Relaxed structures from a DFT study of a Si dangling bond (backed by two Si and one Ge) near the interface of nitrided SiO2 on Si0.75Ge0.25(110) strained to Si

They can include metastable forms and reference structures, such as a clean host or a free molecule. Learned potentials proposed many of the starting structures, and made any amorphous part.

A periodic cell (Ge24H3N8O68Si131, net moment 1 μB), relaxed in HSE06:
234
Lattice="10.8886 0 0 0 11.5491 0 -0.7137 -0.4219 31.6983" pbc="T T T"
Si 1.356 7.776 0.524
Si 2.521 5.644 0.685
Si 7.755 1.771 0.876
Si 7.948 5.511 0.914
Si 2.824 9.538 0.892
Si 6.547 11.337 0.94
Si 6.717 7.504 0.956
Si 7.969 9.457 1.043
Si 1.252 11.348 1.006
Si 2.338 1.891 1.078
Si 1.064 3.863 1.104
Si 6.507 3.695 1.156
Ge 10.797 7.611 2.614
Si 9.314 1.784 2.719
Si 3.775 5.726 2.745
Si 9.309 5.707 2.822
Si 3.785 1.749 2.934
Ge 5.306 7.537 2.871
Si 3.96 9.502 2.907
Si 9.36 9.521 2.913
Si 5.223 11.432 2.884
Si 10.724 11.427 2.9
Ge 5.097 3.749 3.013
Si 10.588 3.763 2.953
Si 7.949 1.81 4.681
Si 2.497 5.679 4.725
Si 1.13 7.569 4.727
Si 1.142 3.764 4.803
Si 6.628 3.756 4.839
Si 7.984 5.687 4.781
Ge 2.516 9.498 4.809
Ge 7.969 9.507 4.848
Si 6.586 11.464 4.792
Ge 2.469 1.79 4.889
Si 6.604 7.556 4.87
Si 1.095 11.415 4.863
Ge 9.281 1.79 6.688
Si 3.888 5.66 6.66
Si 9.323 5.701 6.711
Si 10.681 7.603 6.693
Ge 3.915 1.82 6.836
Si 5.289 3.77 6.761
Ge 10.699 3.763 6.768
Si 5.233 7.585 6.768
Si 3.9 9.511 6.769
Si 9.315 9.498 6.813
Si 5.281 11.412 6.762
Si 10.658 11.398 6.772
Ge 2.524 5.667 8.639
Si 1.141 7.614 8.64
Ge 1.153 -0.117 8.717
Si 7.944 1.801 8.681
Si 1.158 3.716 8.731
Si 6.601 3.721 8.689
Ge 7.958 5.678 8.671
Si 6.568 7.615 8.71
Si 2.542 9.49 8.689
Si 7.963 9.506 8.735
Si 6.613 11.424 8.703
Si 2.523 1.83 8.772
Si 9.306 1.798 10.612
Si -0.186 3.687 10.646
Ge 5.231 3.741 10.641
Si 3.883 5.699 10.598
Si -0.166 7.64 10.615
Si 5.236 7.599 10.642
Si 3.845 9.474 10.645
Si -0.22 -0.115 10.672
Ge 5.225 -0.127 10.673
Si 3.836 1.811 10.705
Ge 9.372 5.671 10.655
Si 9.324 9.516 10.657
Si 7.945 1.798 12.533
Ge 2.486 5.678 12.527
Si 1.172 -0.123 12.574
Si 1.147 3.693 12.574
Si 6.599 3.696 12.587
Ge 7.94 5.669 12.633
Si 1.121 7.639 12.585
Si 6.552 7.604 12.583
Si 2.529 9.518 12.59
Ge 7.966 9.515 12.638
Si 6.585 -0.09 12.655
Si 2.526 1.787 12.655
Ge -0.172 -0.149 14.544
Ge 9.285 1.805 14.499
Si -0.235 3.749 14.46
Si 5.234 3.669 14.481
Ge 3.932 5.659 14.488
Si -0.219 7.601 14.531
Si 5.26 7.65 14.526
Si 3.9 9.561 14.515
Si 5.291 -0.115 14.64
Si 3.867 1.766 14.615
Si 9.341 5.673 14.566
Si 9.314 9.495 14.622
Si 1.109 3.728 16.345
Si 6.534 3.696 16.398
Si 2.497 5.598 16.367
Ge 1.276 7.624 16.4
Si 6.665 7.67 16.412
Si 2.586 9.601 16.449
Si 2.426 1.818 16.505
Ge 7.927 1.789 16.524
Ge 7.909 5.648 16.497
Si 1.11 -0.127 16.554
Si 8.073 9.523 16.629
Si 6.582 -0.197 16.666
Si 3.921 5.645 18.175
Si 5.217 7.569 18.201
Si 5.207 3.719 18.298
Si -0.159 3.784 18.286
Si 9.441 5.713 18.308
Si 3.743 1.787 18.442
Si 9.346 1.878 18.43
Si -0.01 7.52 18.369
Si 3.799 9.387 18.449
Si -0.245 -0.06 18.525
Si 5.07 -0.102 18.55
Si 9.479 9.396 18.592
O 0.945 3.985 19.508
O 6.327 4.007 19.507
H 8.494 1.937 19.649
O 3.196 5.859 19.637
O 2.74 8.914 19.635
O 5.958 7.459 19.662
O 0.719 0.241 19.821
O 9.068 5.938 19.921
N 0.651 7.107 19.975
O 8.624 9.059 19.965
O 5.621 0.408 20.071
N 3.158 1.418 20.1
Si 1.858 8.082 20.737
Si 1.661 1.058 20.84
Si 10.286 6.354 20.948
Si 4.615 1.294 21.037
Si 1.051 3.928 21.13
Si 5.996 4.044 21.101
Si 3.447 5.697 21.23
Si 5.92 7.143 21.239
O 4.95 2.851 21.314
O 0.902 2.355 21.48
N 5.191 5.556 21.514
Si 8.542 8.478 21.483
O 2.513 4.439 21.646
O 1.12 9.25 21.595
O 7.424 7.338 21.718
N -0.217 4.898 21.808
O 7.327 3.57 21.907
N 2.831 7.177 21.893
O 9.833 7.589 21.906
O 2.004 0.127 22.101
O 5.144 8.306 22.064
O 8.294 9.78 22.381
O 4.68 0.668 22.518
O 8.245 0.923 22.532
Si 1.723 10.231 22.72
Si 7.807 2.44 22.993
Si 3.818 8.14 22.973
O 3.097 9.557 23.242
Si 8.053 11.044 23.332
Si 10.013 4.517 23.369
O 9.177 3.117 23.556
Si 5.521 0.77 23.897
O 6.485 2.118 23.938
O 8.99 5.668 23.858
O 0.69 10.419 23.911
O 6.549 11.063 23.941
O 0.476 4.477 24.272
O 4.251 7.59 24.436
O 9.076 10.874 24.56
O 6.755 6.842 24.738
O 4.43 0.677 25.099
Si -0.326 10.617 25.117
Si 8.163 6.155 25.167
Si 5.334 6.999 25.491
Si 0.924 5.175 25.65
O 0.79 6.808 25.625
O 4.796 5.554 25.911
O 9.048 7.287 25.898
O 0.062 0.39 25.969
O -0.21 9.293 26.047
O 2.39 4.628 26.062
H 7.883 5.02 26.054
Si -0.367 7.716 26.366
Si 4.155 -0.057 26.517
O 5.011 10.147 26.537
O -0.234 4.733 26.692
Si 3.824 4.706 26.844
O 5.551 7.758 26.916
O 2.637 11.049 26.926
O 4.665 3.334 27.068
Si -0.415 0.785 27.46
O 8.989 0.142 27.612
O 4.714 0.855 27.712
O -0.43 2.364 27.717
Si 5.64 9.186 27.657
O 7.165 9.665 27.889
O -0.267 7.465 27.962
Si -0.179 3.914 28.064
Si 4.848 2.326 28.322
O 3.561 5.346 28.312
Si 1.922 10.723 28.359
O 0.64 0.134 28.508
O 1.508 9.183 28.616
Si 8.219 10.66 28.586
O 1.27 4.159 28.711
O 9.613 4.527 29.081
O 4.825 9.216 29.086
O 6.199 2.291 29.209
Si 0.699 7.884 29.18
O 3.638 2.726 29.295
Si 2.316 5.217 29.349
O 9.356 9.738 29.26
O 1.749 6.709 29.48
O 2.98 11.038 29.558
O 7.449 0.002 29.69
O 8.598 2.395 30.01
Si 7.259 1.529 30.197
Si 4.018 10 30.272
Si 9.131 3.845 30.46
H 2.685 0.98 30.727
N -0.091 8.036 30.718
Si 3.421 3.103 30.849
Si 9.685 9.347 30.786
N 2.648 4.652 30.935
O 8.077 4.812 31.21
O 4.992 10.88 31.208
O 3.147 9.06 31.273
N 2.596 1.738 31.395
O -0.515 3.524 31.413
O 4.863 3.324 31.515
O 8.3 8.936 31.479
O -0.557 10.661 31.489

A periodic cell (Ge24H3N8O68Si131, charge -1), relaxed in HSE06:
234
Lattice="10.8886 0 0 0 11.5491 0 -0.7137 -0.4219 31.6983" pbc="T T T"
Si 1.354 7.774 0.547
Si 6.491 7.509 0.592
Si 2.534 5.65 0.707
Si 7.728 1.769 0.898
Si 7.897 5.625 0.906
Si 2.813 9.543 0.911
Si 7.908 9.325 1.039
Si 1.239 11.346 1.025
Si 6.574 11.29 0.953
Si 2.328 1.892 1.086
Si 1.066 3.873 1.115
Si 6.528 3.737 1.159
Ge 10.782 7.601 2.628
Si 9.313 1.783 2.718
Si 3.811 5.762 2.75
Si 9.288 5.697 2.8
Ge 5.4 7.539 2.754
Si 3.793 1.749 2.932
Si 3.994 9.468 2.901
Si 9.33 9.508 2.884
Si 5.221 11.424 2.878
Si 10.701 11.411 2.906
Ge 5.097 3.756 3.005
Si 10.579 3.769 2.956
Si 7.944 1.808 4.676
Si 2.508 5.68 4.715
Si 1.135 7.564 4.724
Si 1.151 3.763 4.792
Si 6.63 3.759 4.832
Si 7.986 5.692 4.774
Si 6.589 7.55 4.826
Ge 2.529 9.488 4.79
Ge 7.969 9.492 4.84
Si 6.589 11.454 4.785
Ge 2.468 1.784 4.882
Si 1.099 11.402 4.852
Ge 9.287 1.786 6.677
Si 3.892 5.658 6.653
Si 9.327 5.697 6.702
Si 5.242 7.58 6.743
Si 10.685 7.6 6.689
Ge 3.918 1.814 6.827
Si 5.291 3.766 6.753
Ge 10.705 3.762 6.758
Si 3.904 9.503 6.759
Si 9.314 9.494 6.805
Si 5.284 11.407 6.755
Si 10.662 11.391 6.763
Ge 2.528 5.664 8.632
Si 1.144 7.611 8.635
Si 7.95 1.797 8.673
Si 1.161 3.711 8.724
Si 6.604 3.717 8.681
Ge 7.961 5.675 8.661
Si 6.568 7.612 8.695
Si 2.547 9.485 8.681
Si 7.967 9.502 8.729
Ge 1.157 11.427 8.709
Si 6.618 11.419 8.696
Si 2.527 1.826 8.766
Si 9.309 1.794 10.607
Si -0.182 3.684 10.64
Ge 5.236 3.737 10.635
Si 3.887 5.697 10.591
Ge 9.374 5.668 10.646
Si -0.163 7.636 10.611
Si 5.241 7.596 10.633
Si 3.849 9.471 10.64
Si -0.216 -0.118 10.666
Ge 5.229 -0.13 10.667
Si 3.838 1.809 10.7
Si 9.326 9.513 10.652
Si 7.948 1.795 12.529
Ge 2.49 5.676 12.523
Si 1.175 -0.125 12.57
Si 1.149 3.691 12.571
Si 6.601 3.694 12.583
Ge 7.944 5.667 12.628
Si 1.124 7.637 12.582
Si 6.554 7.602 12.578
Si 2.533 9.515 12.586
Ge 7.969 9.513 12.634
Si 6.586 -0.092 12.652
Si 2.529 1.785 12.652
Ge -0.168 -0.15 14.542
Ge 9.288 1.804 14.496
Si -0.231 3.749 14.46
Si 5.239 3.669 14.479
Ge 3.933 5.658 14.486
Si -0.216 7.6 14.53
Si 5.263 7.649 14.523
Si 3.902 9.56 14.514
Si 5.294 -0.116 14.638
Si 3.869 1.766 14.613
Si 9.343 5.672 14.564
Si 9.315 9.494 14.62
Si 1.112 3.729 16.347
Si 6.536 3.696 16.399
Si 2.501 5.598 16.367
Ge 1.277 7.624 16.402
Si 6.666 7.671 16.412
Si 2.588 9.6 16.45
Si 2.43 1.819 16.505
Ge 7.93 1.789 16.522
Ge 7.913 5.649 16.498
Si 1.113 -0.127 16.554
Si 8.076 9.523 16.629
Si 6.584 -0.197 16.666
Si 3.922 5.646 18.177
Si 5.218 7.571 18.203
Si 5.21 3.721 18.299
Si -0.156 3.785 18.288
Si 9.443 5.714 18.311
Si 3.746 1.788 18.443
Si 9.349 1.879 18.43
Si -0.006 7.521 18.373
Si -0.241 -0.059 18.524
Si 3.8 9.389 18.452
Si 5.073 -0.101 18.55
Si 9.481 9.397 18.593
O 0.943 3.987 19.516
O 6.329 4.009 19.511
O 3.198 5.859 19.641
O 2.741 8.917 19.641
H 8.5 1.937 19.651
O 5.959 7.459 19.665
O 0.72 0.244 19.825
O 9.072 5.937 19.926
N 0.653 7.11 19.981
O 8.627 9.059 19.967
O 5.624 0.41 20.073
N 3.16 1.42 20.103
Si 1.859 8.085 20.744
Si 1.664 1.059 20.843
Si 4.617 1.296 21.04
Si 10.288 6.354 20.954
Si 1.051 3.93 21.138
Si 5.997 4.046 21.104
Si 3.448 5.699 21.234
Si 5.92 7.146 21.243
O 4.951 2.853 21.316
O 0.906 2.356 21.485
N 5.192 5.558 21.518
Si 8.543 8.481 21.486
O 1.121 9.251 21.602
O 2.514 4.441 21.651
O 7.424 7.342 21.721
N -0.215 4.9 21.817
O 7.327 3.571 21.911
N 2.832 7.179 21.898
O 9.833 7.59 21.91
O 2.009 0.126 22.101
O 5.144 8.309 22.065
O 8.296 9.784 22.381
O 4.684 0.67 22.519
O 8.249 0.926 22.535
Si 1.723 10.234 22.728
Si 7.808 2.442 22.998
Si 3.821 8.141 22.98
O 3.098 9.557 23.247
Si 8.057 11.046 23.337
Si 10.015 4.522 23.382
O 9.178 3.12 23.56
Si 5.521 0.769 23.904
O 6.486 2.119 23.94
O 8.988 5.67 23.866
O 0.691 10.432 23.915
O 6.552 11.064 23.939
O 0.476 4.481 24.283
O 4.257 7.59 24.438
O 9.08 10.875 24.562
O 6.754 6.836 24.746
O 4.428 0.675 25.099
Si -0.324 10.622 25.129
Si 8.165 6.157 25.18
Si 5.334 6.999 25.503
O 0.789 6.805 25.639
Si 0.922 5.172 25.67
O 4.787 5.558 25.918
O 9.051 7.289 25.905
O 0.06 0.395 25.978
O -0.206 9.291 26.043
O 2.39 4.624 26.067
H 7.888 5.019 26.064
Si -0.365 7.717 26.384
Si 4.157 -0.057 26.526
O 5.018 10.151 26.535
O -0.241 4.728 26.702
Si 3.822 4.706 26.86
O 5.556 7.766 26.918
O 2.638 11.05 26.926
O 4.668 3.338 27.077
Si -0.415 0.786 27.476
O 8.996 0.13 27.621
O 4.719 0.864 27.708
O -0.438 2.365 27.726
Si 5.638 9.193 27.669
O 7.162 9.674 27.899
O -0.268 7.476 27.975
Si -0.187 3.915 28.086
Si 4.851 2.329 28.337
O 3.556 5.346 28.321
Si 1.932 10.727 28.37
O 0.65 0.141 28.513
O 1.505 9.19 28.617
Si 8.218 10.662 28.61
O 1.269 4.164 28.711
O 9.605 4.531 29.093
O 4.808 9.222 29.078
O 6.203 2.293 29.214
Si 0.701 7.892 29.2
O 3.636 2.724 29.303
O 9.349 9.734 29.282
Si 2.314 5.218 29.366
O 1.748 6.711 29.476
O 3 11.052 29.55
O 7.452 0.017 29.698
O 8.591 2.413 30.039
Si 7.256 1.54 30.227
Si 4.015 9.996 30.286
Si 9.119 3.869 30.489
H 2.693 0.972 30.742
N -0.088 8.036 30.732
Si 9.673 9.336 30.813
Si 3.419 3.099 30.863
N 2.639 4.645 30.944
O 8.075 4.84 31.227
O 4.995 10.859 31.223
O 3.082 9.092 31.255
N 2.583 1.736 31.399
O -0.508 3.549 31.419
O 4.861 3.31 31.524
O 8.3 8.911 31.503
O -0.563 10.657 31.5

A periodic cell (Ge48H7N16O136Si262, charge +1), relaxed in HSE06:
469
Lattice="10.8886 11.5491 0 -10.8886 11.5491 0 -0.7137 -0.4219 31.6983" pbc="T T T"
Si 1.356 7.773 0.518
Si 1.362 19.326 0.506
Si 2.523 5.64 0.675
Si 2.525 17.193 0.679
Si -2.925 5.51 0.925
Si -4.196 7.487 0.908
Si -8.069 9.545 0.886
Si 2.831 9.53 0.885
Si -4.344 11.319 0.931
Si 6.531 11.362 0.939
Si -3.124 13.292 0.861
Si 7.765 13.325 0.867
Si -2.931 16.984 0.896
Si -2.92 9.442 1.033
Si 8.005 9.514 1.046
Si -9.643 11.347 1.001
Si 1.255 11.345 0.997
Si 1.067 3.858 1.102
Si -8.55 13.436 1.07
Si 2.339 13.439 1.075
Si 1.062 15.416 1.096
Si -4.397 15.188 1.155
Si 6.513 15.247 1.155
Si 6.942 7.476 1.292
Ge -0.088 7.611 2.616
Ge -0.074 19.168 2.61
Si -1.579 1.792 2.723
Si 3.771 5.697 2.741
Si -1.582 13.326 2.717
Si 3.779 17.274 2.741
Si -1.572 5.701 2.829
Si -1.592 17.293 2.849
Ge -5.578 7.536 2.867
Ge 5.27 7.53 2.949
Si -6.93 9.496 2.899
Si -1.538 9.515 2.905
Si 3.952 9.521 2.911
Si -5.661 11.424 2.88
Si -0.166 11.419 2.89
Si 5.224 11.438 2.894
Si 10.727 11.446 2.9
Si -7.106 13.283 2.928
Si 3.78 13.305 2.934
Si -0.319 15.312 2.935
Si -1.507 21.069 2.946
Si -0.294 3.765 2.954
Ge -5.789 15.285 3.024
Ge 5.102 15.298 3.012
Si 2.498 5.677 4.731
Si 1.131 7.568 4.727
Si -2.938 13.351 4.685
Si 7.951 13.368 4.688
Si 2.497 17.226 4.72
Si 1.134 19.118 4.735
Si 1.143 3.759 4.805
Si -2.901 5.688 4.786
Ge -8.37 9.499 4.806
Ge 2.513 9.497 4.821
Si -4.303 11.457 4.793
Si 6.586 11.476 4.802
Si -4.261 15.294 4.849
Si 1.125 15.323 4.797
Si 6.626 15.31 4.843
Si -2.913 17.23 4.808
Si -4.285 7.555 4.86
Si 6.621 7.564 4.93
Ge -2.916 9.505 4.851
Ge 7.97 9.521 4.867
Si -9.794 11.411 4.868
Si 1.086 11.413 4.859
Ge -8.417 13.339 4.889
Ge 2.456 13.341 4.884
Ge -1.606 1.792 6.694
Si -1.566 5.7 6.716
Si 3.886 5.658 6.668
Si -0.205 7.6 6.696
Ge -1.608 13.333 6.692
Si -1.563 17.247 6.73
Si 3.884 17.21 6.66
Si -0.208 19.151 6.697
Ge -0.188 3.765 6.772
Si -5.655 7.583 6.759
Si 5.22 7.589 6.799
Si -6.988 9.509 6.769
Si -1.573 9.494 6.816
Si 3.896 9.519 6.78
Si -5.606 11.41 6.763
Si -0.23 11.393 6.776
Si 5.276 11.42 6.768
Si 10.661 11.403 6.779
Ge -6.974 13.363 6.839
Ge 3.905 13.377 6.835
Si -5.603 15.317 6.77
Ge -0.191 15.307 6.772
Si 5.286 15.321 6.763
Si -1.567 21.05 6.829
Ge 2.521 5.668 8.646
Si 1.14 7.615 8.643
Ge 2.523 17.218 8.64
Si 1.141 19.164 8.645
Si 1.158 3.716 8.736
Ge -2.931 5.678 8.675
Si -4.323 7.614 8.706
Si 6.57 7.617 8.729
Si -8.346 9.49 8.689
Si -2.927 9.504 8.736
Si 2.537 9.492 8.697
Si 7.959 9.511 8.743
Ge -9.732 11.433 8.723
Si -4.276 11.422 8.706
Ge 1.151 11.434 8.721
Si 6.61 11.43 8.709
Si -2.946 13.348 8.685
Si 7.943 13.354 8.686
Si -4.289 15.268 8.696
Si 1.158 15.267 8.735
Si 6.598 15.273 8.692
Ge -2.934 17.226 8.684
Si -8.365 13.379 8.777
Si 2.521 13.379 8.777
Si -1.582 1.799 10.616
Si -0.187 3.689 10.649
Si 3.883 5.699 10.604
Si -5.653 7.598 10.641
Si -0.168 7.639 10.619
Si -7.045 9.473 10.647
Si -1.583 13.347 10.615
Si -0.187 15.237 10.648
Ge -5.658 15.289 10.647
Ge 5.23 15.291 10.645
Si 3.883 17.249 10.6
Si -0.169 19.19 10.618
Si -0.222 -0.114 10.676
Ge -1.518 5.671 10.659
Si 5.232 7.599 10.655
Si -1.568 9.515 10.659
Si 3.843 9.476 10.652
Ge -5.665 11.42 10.676
Si -0.224 11.433 10.676
Ge 5.222 11.423 10.679
Si -7.052 13.359 10.709
Si 3.835 13.362 10.709
Ge -1.516 17.22 10.664
Si -1.567 21.067 10.663
Ge 2.484 5.679 12.533
Si -2.944 13.347 12.534
Si 7.944 13.348 12.535
Ge 2.485 17.229 12.53
Si 1.146 3.693 12.577
Ge -2.949 5.67 12.638
Si -4.337 7.605 12.583
Si 1.121 7.639 12.588
Si 6.553 7.605 12.592
Si -8.361 9.519 12.592
Ge -2.924 9.516 12.641
Si 2.526 9.519 12.596
Ge 7.964 9.517 12.644
Si -9.718 11.427 12.577
Si 1.169 11.427 12.576
Si -4.29 15.245 12.591
Si 1.147 15.243 12.576
Si 6.598 15.246 12.59
Ge -2.95 17.219 12.641
Si 1.121 19.189 12.588
Si -4.303 11.459 12.657
Si 6.585 11.461 12.66
Si -8.365 13.337 12.657
Si 2.523 13.337 12.657
Ge -1.605 1.804 14.502
Si -0.236 3.748 14.463
Ge 3.932 5.659 14.492
Si -0.22 7.6 14.534
Si -5.629 7.65 14.526
Si 5.258 7.651 14.532
Si -6.987 9.562 14.515
Si 3.9 9.563 14.518
Ge -11.062 11.401 14.547
Ge -0.174 11.401 14.546
Ge -1.605 13.353 14.501
Si -5.657 15.219 14.483
Si 5.232 15.219 14.483
Si -0.236 15.297 14.463
Ge 3.931 17.208 14.49
Si -0.22 19.15 14.534
Si -1.548 5.672 14.57
Si -1.575 9.495 14.624
Si -5.598 11.436 14.64
Si 5.29 11.436 14.643
Si -7.023 13.315 14.616
Si 3.865 13.316 14.617
Si -1.547 17.221 14.572
Si -1.575 21.045 14.626
Si 1.11 3.728 16.346
Si 1.111 15.277 16.345
Si 2.496 5.599 16.369
Ge 1.276 7.625 16.402
Si -4.223 7.669 16.412
Si 6.667 7.67 16.415
Si -8.303 9.603 16.448
Si -4.355 15.244 16.398
Si 6.533 15.243 16.399
Si 2.496 17.149 16.368
Ge 1.277 19.174 16.401
Ge -2.982 5.647 16.5
Si 2.584 9.603 16.451
Ge -2.963 13.338 16.525
Ge 7.925 13.338 16.526
Si -8.463 13.368 16.506
Si 2.426 13.367 16.507
Ge -2.981 17.197 16.5
Si -2.816 9.523 16.63
Si 8.072 9.524 16.631
Si -9.779 11.423 16.556
Si 1.109 11.423 16.556
Si -4.308 11.352 16.666
Si 6.58 11.353 16.67
Si 3.921 5.645 18.176
Si -5.672 7.569 18.201
Si 5.217 7.569 18.202
Si 3.921 17.194 18.175
Si -0.159 3.782 18.288
Si -1.447 5.711 18.308
Si -5.682 15.268 18.298
Si -0.16 15.332 18.286
Si 5.206 15.267 18.3
Si -1.447 17.261 18.307
Si -1.543 1.877 18.433
Si -0.01 7.519 18.37
Si -7.088 9.388 18.448
Si -7.145 13.336 18.442
Si 3.742 13.335 18.445
Si -1.543 13.427 18.431
Si -0.01 19.07 18.368
Si -0.245 -0.06 18.527
Si 3.8 9.388 18.45
Si -5.819 11.448 18.549
Si -0.247 11.488 18.527
Si -1.409 9.396 18.594
Si 5.069 11.448 18.554
Si -1.409 20.946 18.594
O 0.946 3.984 19.508
O 0.947 15.534 19.505
O -4.561 15.556 19.506
O 6.326 15.555 19.507
O 3.196 5.857 19.637
O -8.147 8.911 19.632
O 2.74 8.911 19.634
H -2.397 13.487 19.649
O 3.195 17.407 19.636
H -2.397 1.936 19.65
O -4.932 7.461 19.662
O 5.957 7.459 19.663
O -10.168 11.79 19.822
O 0.718 11.79 19.822
O -1.82 5.936 19.92
O -1.82 17.489 19.919
N 0.651 7.107 19.974
O -2.264 9.056 19.965
N 0.651 18.657 19.972
O -2.264 20.607 19.965
O -5.264 11.958 20.068
O 5.621 11.957 20.074
N -7.729 12.967 20.099
N 3.157 12.966 20.103
Si 1.859 8.081 20.737
Si 1.859 19.631 20.735
Si -9.225 12.607 20.84
Si 1.659 12.607 20.842
Si -0.602 6.353 20.948
Si -0.602 17.904 20.946
Si -6.271 12.844 21.035
Si 4.614 12.844 21.039
Si 1.053 3.927 21.13
Si 1.052 15.477 21.127
Si -4.891 15.593 21.1
Si 5.996 15.593 21.101
Si 3.449 5.696 21.23
Si -4.969 7.143 21.24
Si 5.921 7.141 21.24
Si 3.447 17.245 21.229
O -5.936 14.399 21.314
O 4.95 14.4 21.315
O 0.904 2.354 21.48
N -5.698 5.557 21.514
Si -2.346 8.476 21.484
O 0.899 13.905 21.478
N -5.696 17.105 21.515
Si -2.347 20.026 21.483
O 2.514 4.439 21.648
O 1.121 9.25 21.593
O 2.513 15.988 21.646
O 1.122 20.8 21.591
O -3.465 7.337 21.718
O -3.462 18.883 21.717
N -0.216 4.896 21.807
N -0.217 16.448 21.803
O -3.562 3.57 21.907
N 2.833 7.177 21.893
O -1.055 7.587 21.906
O -3.558 15.12 21.904
N 2.83 18.725 21.892
O -1.054 19.139 21.905
O -5.744 8.306 22.067
O 5.149 8.305 22.066
O -8.88 11.676 22.101
O 1.997 11.678 22.106
O -2.592 9.778 22.383
O 8.291 9.778 22.382
O -6.205 12.214 22.514
O 4.676 12.218 22.521
O -2.64 12.472 22.531
O 8.243 12.471 22.532
Si -9.164 10.231 22.717
Si 1.724 10.229 22.719
Si -3.083 2.44 22.992
Si -7.072 8.138 22.972
Si 3.82 8.141 22.971
Si -3.079 13.989 22.989
O -7.793 9.554 23.245
O 3.102 9.559 23.238
Si -2.832 11.043 23.33
Si 8.05 11.042 23.331
Si -0.875 4.515 23.366
Si -0.874 16.065 23.363
O -1.713 3.116 23.558
O -1.71 14.666 23.555
O -1.894 5.668 23.859
O -10.2 10.419 23.906
O 0.695 10.405 23.916
O -4.336 11.063 23.942
O 6.547 11.063 23.943
Si -5.363 12.32 23.891
Si 5.521 12.32 23.897
O -4.401 13.669 23.934
O 6.485 13.668 23.939
O -1.892 17.218 23.857
O 0.478 4.472 24.27
O 0.481 16.024 24.264
O -6.641 7.583 24.435
O 4.251 7.593 24.437
O -1.809 10.875 24.56
O 9.073 10.872 24.561
O -4.132 6.844 24.736
O -4.13 18.393 24.735
Si -0.325 10.611 25.115
O -6.456 12.23 25.094
O 4.432 12.229 25.103
Si -0.328 22.166 25.11
Si -2.725 6.152 25.164
Si -2.722 17.704 25.162
Si -5.555 6.995 25.485
Si 5.336 6.998 25.484
Si 0.925 5.175 25.643
O 0.792 6.808 25.619
Si 0.929 16.726 25.637
O 0.794 18.359 25.616
O -6.085 5.547 25.908
O 4.799 5.552 25.904
O -1.841 7.281 25.904
O -1.838 18.837 25.897
O 0.061 0.392 25.963
H -3.009 5.016 26.05
O 0.068 11.933 25.969
O -0.207 20.845 26.046
O 2.39 4.627 26.062
O -0.214 9.292 26.053
O 2.392 16.177 26.059
H -3.003 16.571 26.052
Si -0.367 7.712 26.362
Si -0.364 19.266 26.356
O -5.881 10.144 26.529
O 5.002 10.142 26.537
Si -6.732 11.491 26.506
Si 4.156 11.492 26.516
O -0.231 4.735 26.689
O -0.229 16.283 26.681
Si 3.827 4.705 26.836
Si 3.827 16.252 26.837
O -5.345 7.753 26.914
O 5.554 7.752 26.915
O -8.252 11.054 26.917
O 2.637 11.055 26.932
O -6.221 14.881 27.062
O 4.663 14.877 27.064
Si -0.416 0.787 27.451
Si -0.413 12.33 27.456
Si -5.253 9.182 27.647
Si 5.64 9.182 27.649
O -1.899 11.691 27.61
O 8.986 11.697 27.608
O -0.429 2.365 27.717
O -6.169 12.398 27.707
O 4.719 12.396 27.719
O -0.428 13.91 27.713
O -3.727 9.659 27.883
O 7.162 9.668 27.884
O -0.26 7.456 27.959
Si -0.174 15.461 28.049
O -0.259 19.013 27.953
Si -0.178 3.916 28.059
O 3.567 5.343 28.308
Si -8.967 10.727 28.347
Si -6.039 13.87 28.311
Si 4.852 13.871 28.317
O 3.564 16.891 28.308
Si 1.92 10.723 28.359
O -10.254 11.679 28.502
O 0.638 11.681 28.512
O -9.373 9.185 28.614
O 1.512 9.181 28.619
Si -2.669 10.652 28.574
Si 8.217 10.663 28.576
O 1.269 4.16 28.712
O 1.268 15.708 28.71
O -1.274 4.528 29.078
O -6.069 9.218 29.078
O 4.833 9.21 29.088
O -1.276 16.073 29.065
Si 0.705 7.879 29.174
O -4.691 13.838 29.207
O 6.205 13.842 29.205
Si 0.707 19.433 29.168
Si 2.32 5.217 29.34
O -1.532 9.731 29.252
O -7.248 14.269 29.288
O 3.644 14.271 29.296
Si 2.318 16.765 29.341
O -1.538 21.284 29.252
O 1.76 6.71 29.485
O -7.91 11.051 29.547
O 1.753 18.258 29.483
O 2.976 11.032 29.567
O -3.44 11.541 29.682
O 7.453 11.549 29.69
O -2.282 2.393 30.015
O -2.291 13.936 30.005
Si -3.63 13.067 30.182
Si 7.265 13.079 30.187
Si -6.878 10.006 30.258
Si 4.021 9.996 30.265
Si -1.745 15.382 30.439
Si -1.751 3.846 30.457
N -0.088 8.031 30.714
H -8.209 12.528 30.712
H 2.676 12.54 30.72
N -0.091 19.584 30.708
Si -1.201 9.341 30.775
Si -7.471 14.646 30.838
Si 3.428 14.655 30.847
Si -1.199 20.894 30.772
N 2.657 4.652 30.929
N 2.649 16.202 30.93
O -2.803 4.809 31.215
O -5.899 10.875 31.201
O 5 10.876 31.203
O -2.799 16.357 31.201
O 3.179 9.044 31.285
O -7.758 9.077 31.263
O -0.506 3.53 31.41
H -5.801 7.113 31.414
N -8.293 13.282 31.388
N 2.603 13.291 31.398
O -0.51 15.07 31.4
O -2.585 8.933 31.471
O -0.551 10.654 31.481
O -6.029 14.865 31.514
O 4.868 14.883 31.516
O -2.588 20.477 31.473
O -0.57 22.207 31.49
